Relaxed surfaces of BaTeO3 (P21/m)

Miller indices refer to the conventional cell with roughly a = 4.7 Å, b = 6.1 Å, c = 7.4 Å, beta = 109.0°. A slab's termination, or an adsorbate's site, needn't be the most stable one. Unless it was free, the lattice is the bulk crystal's, which may come from another functional.

A (001) slab (4 Ba, 12 O and 4 Te atoms), relaxed in r2SCAN:
20
Lattice="4.6358 0 0 0 5.9416 0 0 0 27.8959" pbc="T T F"
Te 0.098 1.485 8.115
O 1.962 1.485 8.181
O 4.475 0.057 9.309
O 4.475 2.914 9.309
Ba 2.215 4.456 9.358
O 2.17 3.054 11.742
O 2.17 5.859 11.742
Ba 4.439 1.485 11.761
Te 2.021 4.456 12.972
O 0.166 4.456 13.2
O 3.822 1.485 14.696
Te 1.967 1.485 14.923
Ba 4.184 4.456 16.135
O 1.817 0.083 16.154
O 1.817 2.888 16.154
Ba 1.772 1.485 18.538
O 4.148 3.028 18.587
O 4.148 5.885 18.587
O 2.026 4.456 19.715
Te 3.889 4.456 19.78

A (110) slab (6 Ba, 18 O and 6 Te atoms), relaxed in r2SCAN:
30
Lattice="7.3077 0 0 -1.6761 7.3474 0 0 0 25.1479" pbc="T T F"
O 2.271 0.412 8.028
Te -0.592 6.36 8.308
O 5.716 2.344 8.597
O 3.488 4.393 8.574
Ba 1.242 2.74 8.905
O 0.52 5.303 9.379
Ba 2.858 7.045 9.451
Te 4.721 3.511 9.662
O 5.669 7.103 9.661
O 3.54 2.23 10.381
O 0.486 2.847 11.449
O 3.945 5.213 11.867
Te 6.613 1.499 11.987
O 1.791 7.047 12.04
Ba -0.53 5.399 12.138
Ba 2.81 2.229 13.01
O 0.488 0.58 13.108
Te 2.974 6.129 13.161
O 5.642 2.415 13.281
O 1.793 4.781 13.699
O 6.047 5.398 14.767
O 3.918 0.525 15.487
Te 4.867 4.117 15.486
Ba 6.729 0.583 15.697
O 1.759 2.325 15.769
Ba 1.038 4.887 16.243
O 6.099 3.235 16.574
O 3.871 5.284 16.551
Te 2.871 1.268 16.84
O 0.008 7.216 17.12
